Relaxed structures from a DFT study of a neutral As atom on P's site in H-covered GaP(001)-2×2

They can include metastable forms and reference structures, such as a clean host or a free molecule. Learned potentials proposed many of the starting structures, and made any amorphous part.

A slab (AsGa56H16P63), relaxed in r2SCAN+rVV10 with the first 28 atoms held:
136
Lattice="10.8736 0 0 0 10.8736 0 0 0 32.5" pbc="T T F"
H 0.59 0.59 6
H 6.027 0.59 6
H 2.128 2.128 6
H 7.565 2.128 6
H 4.846 4.846 6
H 10.283 4.846 6
H 0.59 6.027 6
H 6.027 6.027 6
H 2.128 7.565 6
H 7.565 7.565 6
H 4.846 10.283 6
H 10.283 10.283 6
P 1.359 1.359 6.929
P 6.796 1.359 6.929
P 4.078 4.078 6.929
P 9.514 4.078 6.929
P 1.359 6.796 6.929
P 6.796 6.796 6.929
P 4.078 9.514 6.929
P 9.514 9.514 6.929
Ga 2.718 0 8.288
Ga 8.155 0 8.288
Ga 0 2.718 8.288
Ga 5.437 2.718 8.288
Ga 2.718 5.437 8.288
Ga 8.155 5.437 8.288
Ga 0 8.155 8.288
Ga 5.437 8.155 8.288
P 4.072 1.39 9.646
P 9.504 1.394 9.646
P 1.39 4.071 9.646
P 6.831 4.068 9.646
P 4.068 6.831 9.646
P 9.508 6.827 9.646
P 1.394 9.504 9.646
P 6.827 9.508 9.646
Ga 0.028 0.027 10.974
Ga 5.464 0.027 10.987
Ga 2.775 2.776 11.027
Ga 8.212 2.776 11.04
Ga 0.028 5.464 10.987
Ga 5.464 5.464 10.974
Ga 2.776 8.212 11.039
Ga 8.212 8.212 11.027
P 1.393 1.393 12.338
P 6.83 6.83 12.338
P 6.83 1.393 12.358
P 4.128 4.128 12.373
P 9.565 4.128 12.393
P 1.393 6.83 12.358
P 4.128 9.565 12.393
P 9.565 9.565 12.373
Ga 8.198 0.04 13.725
Ga 2.746 0.055 13.724
Ga 0.054 2.745 13.725
Ga 5.476 2.76 13.725
Ga 2.761 5.477 13.725
Ga 8.183 5.492 13.724
Ga 0.039 8.197 13.725
Ga 5.491 8.182 13.725
P 4.103 1.414 15.085
P 9.565 1.39 15.084
P 1.415 4.104 15.083
P 6.828 4.128 15.082
P 4.128 6.827 15.085
P 9.541 6.852 15.085
P 6.851 9.541 15.083
P 1.39 9.565 15.083
Ga 5.476 0.038 16.405
Ga 8.198 2.762 16.41
Ga 0.04 5.476 16.405
Ga 2.761 8.199 16.411
Ga 0.04 0.038 16.475
Ga 2.761 2.763 16.481
Ga 5.477 5.475 16.473
Ga 8.198 8.199 16.481
P 6.836 1.4 17.749
P 1.399 1.399 17.85
P 9.556 4.12 17.754
P 1.4 6.836 17.751
P 6.836 6.835 17.848
P 4.119 9.556 17.756
P 4.121 4.12 17.853
P 9.557 9.557 17.854
Ga 2.798 0.01 19.162
Ga 8.161 0.081 19.16
Ga 5.513 2.72 19.161
Ga 0.003 2.793 19.161
Ga 8.234 5.445 19.161
Ga 2.729 5.519 19.161
Ga 0.074 8.156 19.162
Ga 5.439 8.225 19.161
P 4.176 1.346 20.528
P 9.495 1.461 20.527
P 6.892 4.064 20.515
P 1.348 4.175 20.51
P 9.61 6.78 20.528
P 4.065 6.891 20.534
P 1.457 9.499 20.513
P 6.781 9.607 20.51
Ga 0.044 0.038 21.712
Ga 2.758 2.77 21.721
Ga 5.486 5.469 21.728
Ga 8.186 8.198 21.721
Ga 5.486 0.027 22.026
Ga 8.184 2.772 22.036
Ga 0.055 5.469 22.026
Ga 2.751 8.205 22.034
P 1.399 1.402 23.003
P 4.12 4.119 23.026
P 6.837 6.835 23.025
P 9.554 9.557 23.004
P 6.836 1.391 23.464
P 9.565 4.12 23.464
P 1.398 6.836 23.465
P 4.12 9.558 23.466
Ga 2.684 0.252 24.582
Ga 0.11 2.541 24.587
Ga 5.233 2.775 24.588
Ga 2.975 5.422 24.603
Ga 8.181 5.723 24.588
Ga 5.534 7.98 24.603
Ga 10.704 8.272 24.582
Ga 8.415 10.846 24.588
P 2.032 3.483 25.71
P 7.473 8.924 25.71
P 0.765 10.191 25.702
As 6.228 4.728 25.778
P 10.071 0.885 26.011
P 3.582 1.895 26.021
P 9.061 7.374 26.02
P 4.57 6.386 26.05
H 1.691 3.808 27.043
H 7.147 9.265 27.043
H 1.104 9.852 27.032
H 6.545 4.41 27.219

A slab (AsGa56H16P63), relaxed in r2SCAN+rVV10 with the first 28 atoms held:
136
Lattice="10.8736 0 0 0 10.8736 0 0 0 32.5" pbc="T T F"
H 0.59 0.59 6
H 6.027 0.59 6
H 2.128 2.128 6
H 7.565 2.128 6
H 4.846 4.846 6
H 10.283 4.846 6
H 0.59 6.027 6
H 6.027 6.027 6
H 2.128 7.565 6
H 7.565 7.565 6
H 4.846 10.283 6
H 10.283 10.283 6
P 1.359 1.359 6.929
P 6.796 1.359 6.929
P 4.078 4.078 6.929
P 9.514 4.078 6.929
P 1.359 6.796 6.929
P 6.796 6.796 6.929
P 4.078 9.514 6.929
P 9.514 9.514 6.929
Ga 2.718 0 8.288
Ga 8.155 0 8.288
Ga 0 2.718 8.288
Ga 5.437 2.718 8.288
Ga 2.718 5.437 8.288
Ga 8.155 5.437 8.288
Ga 0 8.155 8.288
Ga 5.437 8.155 8.288
P 4.072 1.39 9.646
P 9.505 1.394 9.646
P 1.39 4.072 9.646
P 6.831 4.068 9.646
P 4.068 6.831 9.646
P 9.508 6.827 9.646
P 1.394 9.504 9.646
P 6.827 9.508 9.646
Ga 0.028 0.027 10.974
Ga 5.465 0.028 10.987
Ga 2.776 2.776 11.027
Ga 8.213 2.776 11.04
Ga 0.028 5.464 10.987
Ga 5.464 5.464 10.974
Ga 2.776 8.213 11.04
Ga 8.212 8.212 11.027
P 1.393 1.393 12.338
P 6.83 6.83 12.339
P 6.83 1.393 12.358
P 4.128 4.128 12.373
P 9.565 4.128 12.393
P 1.393 6.83 12.358
P 4.128 9.565 12.393
P 9.565 9.565 12.373
Ga 8.198 0.04 13.725
Ga 2.746 0.055 13.725
Ga 0.054 2.745 13.725
Ga 5.476 2.76 13.725
Ga 2.761 5.477 13.725
Ga 8.183 5.491 13.725
Ga 0.039 8.197 13.725
Ga 5.491 8.182 13.725
P 4.104 1.415 15.085
P 9.565 1.39 15.085
P 1.414 4.104 15.083
P 6.828 4.128 15.083
P 4.128 6.828 15.085
P 9.541 6.852 15.085
P 6.851 9.541 15.083
P 1.391 9.565 15.083
Ga 5.477 0.039 16.405
Ga 8.199 2.762 16.412
Ga 0.039 5.475 16.405
Ga 2.761 8.2 16.412
Ga 0.04 0.038 16.475
Ga 2.761 2.763 16.481
Ga 5.477 5.475 16.473
Ga 8.198 8.199 16.481
P 1.4 1.4 17.85
P 6.836 1.399 17.751
P 9.557 4.12 17.756
P 1.399 6.836 17.751
P 6.836 6.836 17.848
P 4.12 9.557 17.755
P 4.121 4.121 17.853
P 9.557 9.556 17.854
Ga 2.799 0.01 19.162
Ga 8.162 0.08 19.162
Ga 5.513 2.722 19.161
Ga 0.005 2.792 19.162
Ga 8.233 5.445 19.161
Ga 2.727 5.519 19.161
Ga 0.074 8.156 19.162
Ga 5.439 8.228 19.161
P 4.177 1.347 20.528
P 9.497 1.459 20.526
P 6.891 4.065 20.516
P 1.349 4.174 20.513
P 9.609 6.78 20.528
P 4.062 6.895 20.53
P 1.458 9.498 20.512
P 6.782 9.607 20.513
Ga 0.046 0.036 21.712
Ga 2.761 2.77 21.724
Ga 5.481 5.475 21.724
Ga 8.187 8.196 21.724
Ga 5.488 0.032 22.027
Ga 8.187 2.77 22.034
Ga 0.051 5.468 22.027
Ga 2.751 8.206 22.036
P 1.401 1.399 23.004
P 4.122 4.124 23.025
P 6.833 6.834 23.025
P 9.557 9.556 23.005
P 6.838 1.395 23.464
P 9.561 4.118 23.464
P 1.395 6.836 23.465
P 4.121 9.562 23.465
Ga 2.693 0.26 24.586
Ga 0.105 2.535 24.584
Ga 5.266 2.815 24.594
Ga 2.955 5.404 24.599
Ga 8.141 5.691 24.594
Ga 5.553 8.002 24.598
Ga 10.696 8.263 24.586
Ga 8.422 10.852 24.585
P 2.022 3.474 25.703
P 6.266 4.691 25.723
P 7.483 8.935 25.703
P 0.769 10.188 25.703
P 10.074 0.883 26.011
P 3.599 1.914 26.014
P 9.043 7.358 26.014
As 4.618 6.338 26.154
H 1.686 3.809 27.035
H 6.633 4.324 27.039
H 7.146 9.271 27.035
H 1.105 9.851 27.034

A slab (AsGa56H16P63), relaxed in r2SCAN+rVV10 with the first 28 atoms held:
136
Lattice="10.8736 0 0 0 10.8736 0 0 0 32.5" pbc="T T F"
H 0.59 0.59 6
H 6.027 0.59 6
H 2.128 2.128 6
H 7.565 2.128 6
H 4.846 4.846 6
H 10.283 4.846 6
H 0.59 6.027 6
H 6.027 6.027 6
H 2.128 7.565 6
H 7.565 7.565 6
H 4.846 10.283 6
H 10.283 10.283 6
P 1.359 1.359 6.929
P 6.796 1.359 6.929
P 4.078 4.078 6.929
P 9.514 4.078 6.929
P 1.359 6.796 6.929
P 6.796 6.796 6.929
P 4.078 9.514 6.929
P 9.514 9.514 6.929
Ga 2.718 0 8.288
Ga 8.155 0 8.288
Ga 0 2.718 8.288
Ga 5.437 2.718 8.288
Ga 2.718 5.437 8.288
Ga 8.155 5.437 8.288
Ga 0 8.155 8.288
Ga 5.437 8.155 8.288
P 4.072 1.39 9.646
P 9.504 1.394 9.646
P 1.39 4.072 9.646
P 6.831 4.068 9.646
P 4.068 6.831 9.646
P 9.509 6.827 9.646
P 1.394 9.504 9.646
P 6.827 9.509 9.646
Ga 0.028 0.028 10.974
Ga 5.465 0.028 10.988
Ga 2.775 2.775 11.026
Ga 8.213 2.776 11.04
Ga 0.028 5.465 10.988
Ga 5.465 5.465 10.973
Ga 2.776 8.213 11.04
Ga 8.212 8.213 11.027
P 1.393 1.393 12.339
P 6.83 6.83 12.339
P 6.83 1.394 12.359
P 4.128 4.128 12.37
P 9.565 4.128 12.394
P 1.394 6.83 12.359
P 4.128 9.565 12.394
P 9.565 9.565 12.372
Ga 8.198 0.04 13.725
Ga 2.745 0.055 13.726
Ga 0.054 2.745 13.726
Ga 5.475 2.762 13.724
Ga 2.762 5.475 13.724
Ga 8.183 5.492 13.726
Ga 0.039 8.198 13.725
Ga 5.492 8.182 13.726
P 4.103 1.417 15.084
P 9.565 1.389 15.085
P 1.417 4.103 15.083
P 6.825 4.129 15.083
P 4.129 6.825 15.084
P 9.541 6.853 15.085
P 6.853 9.541 15.084
P 1.389 9.565 15.084
Ga 5.478 0.042 16.402
Ga 8.195 2.762 16.409
Ga 0.043 5.477 16.402
Ga 2.761 8.196 16.409
Ga 0.039 0.038 16.478
Ga 2.76 2.762 16.484
Ga 5.478 5.476 16.478
Ga 8.199 8.201 16.484
P 9.557 4.12 17.745
P 4.12 9.557 17.745
P 6.836 1.401 17.752
P 1.4 6.836 17.752
P 1.398 1.399 17.854
P 4.12 4.12 17.858
P 6.838 6.838 17.854
P 9.557 9.557 17.859
Ga 2.799 -0.001 19.157
Ga 8.161 0.083 19.166
Ga 5.512 2.721 19.165
Ga 10.867 2.793 19.158
Ga 8.245 5.445 19.158
Ga 2.726 5.518 19.165
Ga 0.077 8.155 19.166
Ga 5.439 8.24 19.158
P 4.178 1.33 20.523
P 9.495 1.46 20.535
P 6.906 4.063 20.508
P 1.333 4.175 20.509
P 9.616 6.779 20.535
P 4.06 6.909 20.523
P 1.458 9.498 20.52
P 6.781 9.614 20.52
Ga 0.041 0.032 21.721
Ga 2.718 2.725 21.686
Ga 5.52 5.514 21.685
Ga 8.198 8.207 21.722
Ga 5.488 0.033 22.047
Ga 8.185 2.772 22.048
Ga 0.053 5.467 22.047
Ga 2.751 8.206 22.048
P 1.391 1.389 23.019
As 4.119 4.119 23.015
P 6.848 6.85 23.019
P 9.556 9.556 23.015
P 6.841 1.397 23.49
P 9.556 4.119 23.482
P 1.397 6.842 23.489
P 4.119 9.556 23.483
Ga 2.693 0.26 24.604
Ga 0.11 2.542 24.601
Ga 8.128 5.697 24.601
Ga 5.546 7.979 24.604
Ga 10.692 8.266 24.597
Ga 8.42 10.847 24.597
Ga 5.281 2.799 24.66
Ga 2.958 5.44 24.66
P 2.027 3.484 25.741
P 6.212 4.755 25.742
P 7.473 8.925 25.715
P 0.766 10.187 25.716
P 10.073 0.884 26.024
P 9.039 7.355 26.023
P 3.59 1.904 26.053
P 4.649 6.335 26.053
H 7.137 9.263 27.047
H 1.101 9.85 27.047
H 1.666 3.779 27.076
H 6.574 4.46 27.077

A slab (AsGa56H16P63), relaxed in r2SCAN+rVV10 with the first 28 atoms held:
136
Lattice="10.8736 0 0 0 10.8736 0 0 0 32.5" pbc="T T F"
H 0.59 0.59 6
H 6.027 0.59 6
H 2.128 2.128 6
H 7.565 2.128 6
H 4.846 4.846 6
H 10.283 4.846 6
H 0.59 6.027 6
H 6.027 6.027 6
H 2.128 7.565 6
H 7.565 7.565 6
H 4.846 10.283 6
H 10.283 10.283 6
P 1.359 1.359 6.929
P 6.796 1.359 6.929
P 4.078 4.078 6.929
P 9.514 4.078 6.929
P 1.359 6.796 6.929
P 6.796 6.796 6.929
P 4.078 9.514 6.929
P 9.514 9.514 6.929
Ga 2.718 0 8.288
Ga 8.155 0 8.288
Ga 0 2.718 8.288
Ga 5.437 2.718 8.288
Ga 2.718 5.437 8.288
Ga 8.155 5.437 8.288
Ga 0 8.155 8.288
Ga 5.437 8.155 8.288
P 4.071 1.39 9.646
P 9.505 1.394 9.646
P 1.39 4.072 9.646
P 6.831 4.068 9.646
P 4.068 6.831 9.646
P 9.508 6.827 9.646
P 1.394 9.505 9.646
P 6.827 9.508 9.646
Ga 0.028 0.028 10.974
Ga 5.464 0.027 10.987
Ga 2.776 2.776 11.027
Ga 8.213 2.776 11.039
Ga 0.028 5.464 10.987
Ga 5.465 5.464 10.974
Ga 2.776 8.213 11.04
Ga 8.212 8.213 11.027
P 1.393 1.393 12.339
P 6.83 6.83 12.339
P 6.83 1.393 12.357
P 4.128 4.128 12.373
P 9.565 4.128 12.393
P 1.393 6.83 12.358
P 4.128 9.565 12.393
P 9.565 9.565 12.373
Ga 8.197 0.041 13.724
Ga 2.746 0.055 13.726
Ga 0.054 2.745 13.725
Ga 5.477 2.76 13.724
Ga 2.761 5.477 13.725
Ga 8.183 5.492 13.725
Ga 0.04 8.197 13.725
Ga 5.491 8.182 13.725
P 4.105 1.415 15.084
P 9.564 1.391 15.084
P 1.415 4.105 15.084
P 6.828 4.127 15.083
P 4.128 6.827 15.085
P 9.541 6.852 15.085
P 6.851 9.542 15.083
P 1.391 9.564 15.084
Ga 5.476 0.038 16.407
Ga 8.199 2.763 16.413
Ga 0.04 5.476 16.407
Ga 2.761 8.199 16.413
Ga 0.038 0.038 16.473
Ga 2.763 2.764 16.479
Ga 5.476 5.473 16.473
Ga 8.198 8.202 16.479
P 1.4 1.4 17.843
P 6.836 1.4 17.752
P 9.557 4.121 17.758
P 1.4 6.836 17.754
P 6.836 6.837 17.843
P 4.119 9.556 17.758
P 4.12 4.12 17.856
P 9.557 9.557 17.856
Ga 2.792 0.01 19.159
Ga 8.162 0.081 19.163
Ga 5.513 2.72 19.163
Ga 0.009 2.791 19.159
Ga 2.726 5.518 19.166
Ga 8.234 5.452 19.159
Ga 0.075 8.157 19.166
Ga 5.441 8.223 19.159
P 4.168 1.345 20.525
P 9.507 1.457 20.525
P 6.891 4.073 20.51
P 1.347 4.173 20.517
P 9.613 6.78 20.533
P 4.062 6.895 20.533
P 1.455 9.502 20.517
P 6.784 9.602 20.51
Ga 0.045 0.036 21.728
Ga 2.756 2.766 21.729
Ga 5.48 5.474 21.728
Ga 8.194 8.201 21.729
Ga 5.459 0.003 22.011
Ga 8.215 2.799 22.012
Ga 0.055 5.469 22.038
Ga 2.747 8.206 22.039
P 1.401 1.4 23.019
P 4.11 4.128 23.026
P 6.837 6.837 23.018
P 9.565 9.547 23.026
As 6.837 1.401 23.506
P 9.563 4.123 23.475
P 1.401 6.837 23.469
P 4.113 9.552 23.475
Ga 2.699 0.267 24.601
Ga 0.103 2.535 24.6
Ga 2.968 5.426 24.599
Ga 8.126 5.69 24.597
Ga 5.549 7.985 24.597
Ga 10.707 8.25 24.599
Ga 5.217 2.866 24.652
Ga 8.458 10.81 24.652
P 2.008 3.506 25.718
P 6.188 4.782 25.737
P 7.487 8.894 25.737
P 0.794 10.169 25.719
P 4.617 6.349 26.026
P 9.057 7.326 26.026
P 10.11 0.868 26.05
P 3.565 1.934 26.05
H 1.654 3.847 27.044
H 1.147 9.827 27.045
H 6.527 4.457 27.071
H 7.148 9.218 27.071

A slab (AsGa56H16P63), relaxed in r2SCAN+rVV10 with the first 28 atoms held:
136
Lattice="10.8736 0 0 0 10.8736 0 0 0 32.5" pbc="T T F"
H 0.59 0.59 6
H 6.027 0.59 6
H 2.128 2.128 6
H 7.565 2.128 6
H 4.846 4.846 6
H 10.283 4.846 6
H 0.59 6.027 6
H 6.027 6.027 6
H 2.128 7.565 6
H 7.565 7.565 6
H 4.846 10.283 6
H 10.283 10.283 6
P 1.359 1.359 6.929
P 6.796 1.359 6.929
P 4.078 4.078 6.929
P 9.514 4.078 6.929
P 1.359 6.796 6.929
P 6.796 6.796 6.929
P 4.078 9.514 6.929
P 9.514 9.514 6.929
Ga 2.718 0 8.288
Ga 8.155 0 8.288
Ga 0 2.718 8.288
Ga 5.437 2.718 8.288
Ga 2.718 5.437 8.288
Ga 8.155 5.437 8.288
Ga 0 8.155 8.288
Ga 5.437 8.155 8.288
P 4.071 1.39 9.646
P 9.504 1.394 9.646
P 1.39 4.072 9.646
P 6.831 4.068 9.644
P 4.068 6.831 9.646
P 9.509 6.827 9.646
P 1.394 9.504 9.645
P 6.827 9.509 9.646
Ga 0.028 0.027 10.974
Ga 5.464 0.028 10.988
Ga 2.775 2.776 11.028
Ga 8.212 2.777 11.039
Ga 0.028 5.465 10.988
Ga 5.465 5.463 10.973
Ga 2.776 8.213 11.039
Ga 8.213 8.213 11.028
P 1.393 1.392 12.339
P 6.83 6.828 12.338
P 6.829 1.395 12.358
P 4.13 4.128 12.372
P 9.563 4.129 12.393
P 1.394 6.831 12.359
P 4.127 9.565 12.394
P 9.566 9.566 12.373
Ga 8.198 0.043 13.723
Ga 2.745 0.054 13.727
Ga 0.052 2.745 13.723
Ga 5.475 2.76 13.727
Ga 2.764 5.478 13.723
Ga 8.183 5.492 13.727
Ga 0.04 8.198 13.727
Ga 5.49 8.179 13.723
P 4.103 1.414 15.087
P 9.565 1.391 15.087
P 1.415 4.104 15.075
P 6.827 4.129 15.086
P 4.129 6.827 15.087
P 9.541 6.853 15.087
P 6.852 9.54 15.075
P 1.39 9.565 15.088
Ga 5.476 0.031 16.4
Ga 8.197 2.763 16.415
Ga 0.048 5.476 16.4
Ga 2.762 8.198 16.416
Ga 0.039 0.039 16.48
Ga 2.753 2.763 16.478
Ga 5.478 5.475 16.479
Ga 8.198 8.208 16.478
P 6.837 1.387 17.744
P 9.569 4.12 17.749
P 1.399 6.837 17.755
P 6.837 6.848 17.845
P 4.119 9.557 17.76
P 1.398 1.4 17.856
P 4.108 4.12 17.85
P 9.556 9.558 17.861
Ga 5.476 2.684 19.134
Ga 8.271 5.482 19.135
Ga 2.792 0.004 19.17
Ga 8.162 0.082 19.172
Ga 0.003 2.793 19.172
Ga 2.723 5.518 19.17
Ga 0.081 8.162 19.17
Ga 5.44 8.232 19.17
P 4.166 1.332 20.541
P 9.505 1.451 20.543
As 6.897 4.059 20.525
P 1.345 4.174 20.525
P 9.625 6.79 20.541
P 4.047 6.91 20.537
P 1.456 9.501 20.526
P 6.783 9.611 20.525
Ga 0.049 0.033 21.733
Ga 2.755 2.764 21.731
Ga 8.193 8.202 21.731
Ga 5.446 5.51 21.761
Ga 5.49 0.029 22.049
Ga 0.053 5.466 22.049
Ga 8.221 2.736 22.093
Ga 2.745 8.212 22.052
P 1.401 1.401 23.027
P 4.107 4.12 23.036
P 6.837 6.849 23.035
P 9.555 9.556 23.028
P 6.839 1.386 23.503
P 9.571 4.118 23.503
P 1.401 6.836 23.487
P 4.121 9.556 23.488
Ga 2.696 0.261 24.607
Ga 0.118 2.539 24.62
Ga 5.261 2.827 24.609
Ga 2.971 5.409 24.619
Ga 8.13 5.696 24.609
Ga 5.548 7.985 24.619
Ga 10.696 8.26 24.607
Ga 8.418 10.839 24.621
P 2.039 3.48 25.74
P 6.204 4.753 25.724
P 7.476 8.918 25.741
P 0.773 10.184 25.723
P 10.079 0.878 26.038
P 3.61 1.912 26.035
P 4.636 6.321 26.034
P 9.045 7.347 26.035
H 1.702 3.804 27.075
H 6.541 4.416 27.056
H 7.151 9.255 27.075
H 1.112 9.845 27.054

A slab (AsGa56H16P63), relaxed in r2SCAN+rVV10 with the first 28 atoms held:
136
Lattice="10.8736 0 0 0 10.8736 0 0 0 32.5" pbc="T T F"
H 0.59 0.59 6
H 6.027 0.59 6
H 2.128 2.128 6
H 7.565 2.128 6
H 4.846 4.846 6
H 10.283 4.846 6
H 0.59 6.027 6
H 6.027 6.027 6
H 2.128 7.565 6
H 7.565 7.565 6
H 4.846 10.283 6
H 10.283 10.283 6
P 1.359 1.359 6.929
P 6.796 1.359 6.929
P 4.078 4.078 6.929
P 9.514 4.078 6.929
P 1.359 6.796 6.929
P 6.796 6.796 6.929
P 4.078 9.514 6.929
P 9.514 9.514 6.929
Ga 2.718 0 8.288
Ga 8.155 0 8.288
Ga 0 2.718 8.288
Ga 5.437 2.718 8.288
Ga 2.718 5.437 8.288
Ga 8.155 5.437 8.288
Ga 0 8.155 8.288
Ga 5.437 8.155 8.288
P 4.072 1.39 9.647
P 9.504 1.394 9.645
P 1.39 4.072 9.646
P 6.831 4.068 9.646
P 4.068 6.831 9.645
P 9.509 6.827 9.647
P 1.394 9.504 9.646
P 6.827 9.509 9.646
Ga 0.027 0.028 10.974
Ga 5.465 0.028 10.988
Ga 2.775 2.776 11.028
Ga 8.213 2.776 11.039
Ga 0.028 5.464 10.988
Ga 5.464 5.465 10.973
Ga 2.777 8.212 11.039
Ga 8.213 8.213 11.028
P 1.392 1.393 12.339
P 6.828 6.83 12.338
P 6.831 1.394 12.359
P 4.128 4.13 12.372
P 9.565 4.127 12.394
P 1.395 6.83 12.358
P 4.129 9.563 12.393
P 9.565 9.566 12.373
Ga 8.198 0.041 13.727
Ga 2.745 0.052 13.723
Ga 0.054 2.744 13.727
Ga 5.477 2.764 13.723
Ga 2.761 5.476 13.727
Ga 8.179 5.491 13.723
Ga 0.042 8.198 13.723
Ga 5.492 8.183 13.727
P 4.104 1.416 15.077
P 9.566 1.39 15.089
P 1.414 4.103 15.085
P 6.827 4.129 15.086
P 4.129 6.827 15.088
P 9.54 6.852 15.077
P 6.853 9.542 15.085
P 1.391 9.565 15.086
Ga 5.476 0.047 16.4
Ga 8.198 2.763 16.416
Ga 0.031 5.476 16.4
Ga 2.763 8.198 16.415
Ga 0.041 0.038 16.48
Ga 2.761 2.755 16.478
Ga 5.477 5.476 16.479
Ga 8.206 8.2 16.478
P 1.387 6.837 17.744
P 4.12 9.569 17.749
P 6.837 1.399 17.755
P 9.557 4.119 17.76
P 6.848 6.837 17.845
P 1.4 1.398 17.856
P 4.12 4.109 17.85
P 9.558 9.557 17.861
Ga 2.69 5.483 19.135
Ga 5.475 8.265 19.135
Ga 2.798 0.008 19.172
Ga 8.168 0.086 19.17
Ga 5.512 2.717 19.17
Ga 10.872 2.787 19.17
Ga 8.238 5.446 19.17
Ga 0.076 8.156 19.172
P 4.176 1.342 20.539
P 9.498 1.459 20.541
P 6.906 4.05 20.521
P 1.335 4.164 20.526
P 9.614 6.78 20.539
As 4.055 6.901 20.542
P 1.448 9.509 20.528
P 6.793 9.622 20.526
Ga 0.041 0.042 21.733
Ga 2.756 2.762 21.731
Ga 8.195 8.201 21.731
Ga 5.519 5.437 21.76
Ga 5.486 0.033 22.049
Ga 0.05 5.47 22.048
Ga 8.191 2.766 22.052
Ga 2.713 8.244 22.094
P 1.402 1.401 23.028
P 4.12 4.107 23.035
P 6.849 6.837 23.034
P 9.556 9.555 23.028
P 6.835 1.401 23.487
P 9.556 4.122 23.488
P 1.386 6.839 23.502
P 4.118 9.57 23.503
Ga 2.692 0.271 24.622
Ga 0.108 2.544 24.606
Ga 5.255 2.82 24.62
Ga 2.979 5.413 24.606
Ga 8.137 5.702 24.62
Ga 5.543 7.977 24.606
Ga 10.686 8.265 24.622
Ga 8.412 10.849 24.606
P 2.03 3.492 25.727
P 6.206 4.751 25.725
P 7.464 8.927 25.727
P 0.763 10.193 25.729
P 10.068 0.889 26.03
P 4.636 6.321 26.031
P 3.595 1.924 26.051
P 9.033 7.362 26.05
H 1.689 3.835 27.056
H 6.538 4.419 27.059
H 7.12 9.268 27.056
H 1.096 9.861 27.062

A slab (AsGa56H16P63), relaxed in r2SCAN+rVV10 with the first 28 atoms held:
136
Lattice="10.8736 0 0 0 10.8736 0 0 0 32.5" pbc="T T F"
H 0.59 0.59 6
H 6.027 0.59 6
H 2.128 2.128 6
H 7.565 2.128 6
H 4.846 4.846 6
H 10.283 4.846 6
H 0.59 6.027 6
H 6.027 6.027 6
H 2.128 7.565 6
H 7.565 7.565 6
H 4.846 10.283 6
H 10.283 10.283 6
P 1.359 1.359 6.929
P 6.796 1.359 6.929
P 4.078 4.078 6.929
P 9.514 4.078 6.929
P 1.359 6.796 6.929
P 6.796 6.796 6.929
P 4.078 9.514 6.929
P 9.514 9.514 6.929
Ga 2.718 0 8.288
Ga 8.155 0 8.288
Ga 0 2.718 8.288
Ga 5.437 2.718 8.288
Ga 2.718 5.437 8.288
Ga 8.155 5.437 8.288
Ga 0 8.155 8.288
Ga 5.437 8.155 8.288
P 4.071 1.392 9.646
P 9.504 1.394 9.646
P 1.392 4.071 9.646
P 6.83 4.068 9.646
P 4.068 6.83 9.646
P 9.509 6.828 9.646
P 1.394 9.504 9.646
P 6.828 9.509 9.646
Ga 0.027 0.027 10.976
Ga 5.465 0.03 10.986
Ga 2.775 2.775 11.029
Ga 8.21 2.775 11.038
Ga 0.03 5.465 10.986
Ga 5.465 5.465 10.976
Ga 2.775 8.21 11.038
Ga 8.213 8.213 11.028
P 1.392 1.392 12.34
P 6.831 6.831 12.341
P 6.83 1.394 12.361
P 4.128 4.128 12.375
P 9.565 4.128 12.386
P 1.394 6.83 12.361
P 4.128 9.565 12.386
P 9.565 9.565 12.377
Ga 2.746 0.047 13.721
Ga 8.197 0.041 13.73
Ga 0.047 2.745 13.721
Ga 5.475 2.761 13.729
Ga 2.762 5.476 13.729
Ga 8.19 5.491 13.721
Ga 0.04 8.197 13.73
Ga 5.491 8.19 13.721
P 4.104 1.404 15.08
P 9.565 1.39 15.09
P 1.403 4.104 15.079
P 6.839 4.128 15.079
P 4.129 6.839 15.08
P 9.541 6.852 15.09
P 6.851 9.542 15.089
P 1.391 9.565 15.089
Ga 5.476 0.038 16.414
Ga 8.199 2.763 16.421
Ga 0.038 5.475 16.414
Ga 2.762 8.2 16.421
Ga 0.035 0.034 16.483
Ga 2.726 2.729 16.456
Ga 5.512 5.51 16.45
Ga 8.203 8.205 16.489
P 6.847 1.389 17.761
P 9.557 4.12 17.766
P 1.389 6.847 17.761
P 4.12 9.557 17.766
P 1.389 1.389 17.862
As 4.12 4.12 17.872
P 6.847 6.847 17.862
P 9.557 9.557 17.866
Ga 2.798 0.007 19.175
Ga 8.168 0.076 19.177
Ga 5.551 2.681 19.213
Ga 0.001 2.793 19.175
Ga 8.237 5.445 19.175
Ga 2.687 5.557 19.213
Ga 0.07 8.162 19.177
Ga 5.44 8.231 19.176
P 9.498 1.459 20.546
P 6.906 4.064 20.543
P 1.333 4.174 20.543
P 9.613 6.779 20.546
P 1.456 9.501 20.532
P 6.782 9.611 20.532
P 4.177 1.329 20.557
P 4.061 6.909 20.557
Ga 0.046 0.038 21.735
Ga 2.757 2.765 21.735
Ga 5.481 5.473 21.734
Ga 8.192 8.2 21.736
Ga 5.487 0.023 22.062
Ga 8.195 2.772 22.063
Ga 0.043 5.467 22.062
Ga 2.75 8.216 22.063
P 1.401 1.401 23.03
P 4.119 4.119 23.028
P 6.837 6.837 23.03
P 9.556 9.556 23.028
P 6.839 1.4 23.49
P 9.556 4.119 23.502
P 1.399 6.839 23.49
P 4.119 9.556 23.502
Ga 2.693 0.263 24.615
Ga 0.11 2.54 24.615
Ga 5.26 2.826 24.609
Ga 2.978 5.413 24.609
Ga 8.128 5.698 24.615
Ga 5.545 7.975 24.614
Ga 10.696 8.264 24.61
Ga 8.416 10.848 24.611
P 2.036 3.487 25.728
P 6.203 4.751 25.728
P 7.47 8.923 25.727
P 0.768 10.189 25.728
P 10.073 0.883 26.036
P 3.604 1.92 26.037
P 4.634 6.319 26.037
P 9.039 7.356 26.036
H 1.702 3.826 27.06
H 6.537 4.412 27.06
H 7.135 9.261 27.059
H 1.103 9.851 27.06
